Relaxed structures: In0.1875Al0.0625Ga0.75N/In0.25Al0.1875Ga0.5625N on In0.375Ga0.625N(10−10)

Each layer is strained to the substrate's lattice, and an alloy is one quasirandom cell.

Bulk In0.1875Al0.0625Ga0.75N, strained in its (10-10) plane (1 Al, 12 Ga, 3 In and 16 N atoms), relaxed in r2SCAN+rVV10:
32
Lattice="10.762 0 0 0 6.634 0 0 -3.317 5.5367" pbc="T T T"
N 0.608 1.764 0.848
Ga 4.071 1.669 0.902
N 6.058 1.666 0.93
Ga 9.366 1.677 0.931
N 0.806 4.876 0.893
Ga 4.05 4.956 0.931
N 6.027 4.966 1.039
In 9.438 4.961 0.969
In 1.4 0.038 1.826
N 3.536 0.009 1.816
Ga 1.383 3.295 1.834
N 3.374 3.296 1.822
Ga 6.678 0.001 1.856
N 8.682 0.1 1.89
N 8.661 3.219 1.904
Ga 6.681 3.315 1.864
N 5.997 -0.111 3.676
Ga 4.037 -0.033 3.704
Ga 9.43 -0.002 3.704
Ga 3.984 3.344 3.695
Ga 9.461 3.319 3.69
N 0.721 3.357 3.724
N 5.954 3.431 3.668
N 0.654 -0.042 3.817
N 8.85 1.668 4.49
N 3.269 -1.654 4.61
Ga 6.719 -1.664 4.599
N 8.731 -1.666 4.587
Al 1.316 -1.64 4.619
Ga 1.379 1.638 4.594
N 3.391 1.649 4.585
In 6.717 1.669 4.571

Bulk In0.25Al0.1875Ga0.5625N, strained in its (10-10) plane (3 Al, 9 Ga, 4 In and 16 N atoms), relaxed in r2SCAN+rVV10:
32
Lattice="10.762 0 0 0 6.634 0 0 -3.317 5.5629" pbc="T T T"
N 6.042 4.885 0.847
N 0.681 1.518 0.921
Ga 9.484 1.634 0.928
Ga 3.985 1.677 0.93
Ga 4.033 4.96 0.91
Ga 9.421 4.983 0.908
N 0.628 5.116 0.911
N 5.94 1.764 0.984
Al 1.343 -0.008 1.842
N 8.865 -0.002 1.848
In 1.316 3.329 1.832
N 3.434 3.334 1.754
Ga 6.75 3.306 1.828
N 8.787 3.303 1.824
N 3.319 -0.008 1.872
In 6.709 0.012 1.854
N 0.72 0.006 3.682
Al 3.944 0.022 3.727
Ga 9.503 0.01 3.708
N 6.226 3.189 3.704
Ga 9.408 3.285 3.726
N 5.861 0.157 3.798
N 0.625 3.302 3.837
In 4.074 3.3 3.755
Ga 1.318 -1.663 4.641
In 6.767 -1.598 4.614
N 8.916 -1.646 4.614
N 3.309 -1.535 4.646
Al 6.729 1.624 4.629
N 8.694 1.618 4.619
N 3.28 1.539 4.664
Ga 1.319 1.657 4.651

A superlattice of the two layers (8 Al, 42 Ga, 14 In and 64 N atoms), relaxed in r2SCAN:
128
Lattice="10.762 0 0 0 6.634 0 0 0 22.1993" pbc="T T T"
N 0.62 1.793 0.925
N 0.727 4.842 0.881
Ga 4.075 4.935 0.924
N 6.101 4.985 0.854
In 9.356 4.959 0.879
Ga 4.032 1.706 0.979
Ga 9.407 1.691 0.956
N 5.993 1.676 1.111
In 1.377 -0.001 1.808
N 3.521 6.621 1.808
N 8.686 0.099 1.875
N 8.654 3.231 1.906
Ga 1.372 3.325 1.878
N 3.361 3.334 1.877
Ga 6.676 3.357 1.87
Ga 6.675 6.617 1.855
Ga 9.456 3.332 3.697
Ga 3.983 3.361 3.726
N 5.954 3.467 3.672
N 5.991 6.505 3.671
Ga 4.027 6.598 3.702
Ga 9.432 6.632 3.703
N 0.711 3.369 3.755
N 0.656 6.593 3.821
In 6.707 1.674 4.542
N 8.846 1.671 4.501
Ga 1.372 1.646 4.605
N 3.392 1.653 4.589
Al 1.313 4.997 4.638
N 3.263 4.99 4.626
Ga 6.724 4.982 4.617
N 8.732 4.977 4.605
N 0.796 1.572 6.443
Ga 4.067 4.988 6.445
N 0.613 5.07 6.402
Ga 4.054 1.645 6.47
In 9.422 1.645 6.532
N 6.056 4.986 6.469
Ga 9.378 4.994 6.486
N 6.04 1.65 6.565
N 3.377 6.617 7.345
N 3.526 3.329 7.357
Ga 6.687 3.329 7.382
In 1.386 3.353 7.42
Ga 1.383 6.614 7.358
Ga 6.685 6.625 7.399
N 8.699 3.432 7.479
N 8.663 6.521 7.477
N 0.708 0.033 9.218
Ga 3.992 0.017 9.207
N 5.968 0.09 9.207
N 6 3.233 9.184
Ga 4.033 3.294 9.243
Ga 9.438 3.327 9.312
Ga 9.462 6.618 9.264
N 0.662 3.273 9.446
N 3.27 1.643 10.097
N 8.735 1.642 10.134
Ga 6.719 1.67 10.081
N 3.36 4.987 10.111
In 6.743 4.971 10.142
Al 1.332 1.609 10.152
Ga 1.343 5.015 10.169
N 8.898 4.989 10.203
N 0.673 1.474 11.922
Ga 4.023 1.642 11.928
N 6.009 1.762 11.884
Ga 9.457 1.623 11.979
Ga 4.008 4.988 11.988
Ga 9.492 4.998 12.047
N 0.695 5.132 12.007
N 5.968 4.875 12.125
N 3.434 3.298 12.751
Al 1.361 0.007 12.924
N 3.33 0.013 12.949
N 8.874 0.004 12.938
In 6.72 0.054 12.928
In 1.313 3.283 12.862
Ga 6.761 3.272 12.895
N 8.808 3.301 12.894
N 0.726 0.009 14.752
Al 3.959 0.026 14.797
Ga 9.508 0.015 14.788
N 6.222 3.152 14.764
In 4.069 3.29 14.774
Ga 9.417 3.28 14.794
N 5.872 0.163 14.872
N 0.641 3.294 14.883
N 3.29 1.542 15.729
Al 6.732 1.616 15.715
N 8.696 1.618 15.679
Ga 1.331 1.65 15.717
Ga 1.329 4.97 15.695
In 6.758 5.015 15.664
N 8.913 4.983 15.67
N 3.325 5.09 15.701
Ga 4.034 1.639 17.542
N 6.04 1.568 17.487
Ga 9.427 1.662 17.516
N 0.636 1.786 17.534
N 0.685 4.84 17.539
Ga 9.48 4.948 17.543
Ga 3.991 4.992 17.561
N 5.949 5.071 17.617
N 3.425 0.013 18.394
Al 1.35 3.305 18.443
N 8.859 3.3 18.433
N 8.793 6.629 18.428
In 1.304 0.007 18.494
N 3.324 3.304 18.506
In 6.707 3.319 18.51
Ga 6.746 6.626 18.462
N 0.713 3.319 20.253
Ga 9.492 3.313 20.279
N 6.197 6.532 20.33
Ga 9.402 6.617 20.326
In 4.05 0.002 20.407
Al 3.95 3.332 20.365
N 5.858 3.45 20.467
N 0.633 6.619 20.536
N 8.63 4.929 21.061
N 8.907 1.679 21.242
Al 6.705 4.961 21.231
Ga 1.301 1.719 21.291
In 6.758 1.7 21.319
N 3.309 1.805 21.331
N 3.312 4.843 21.31
Ga 1.351 4.91 21.262
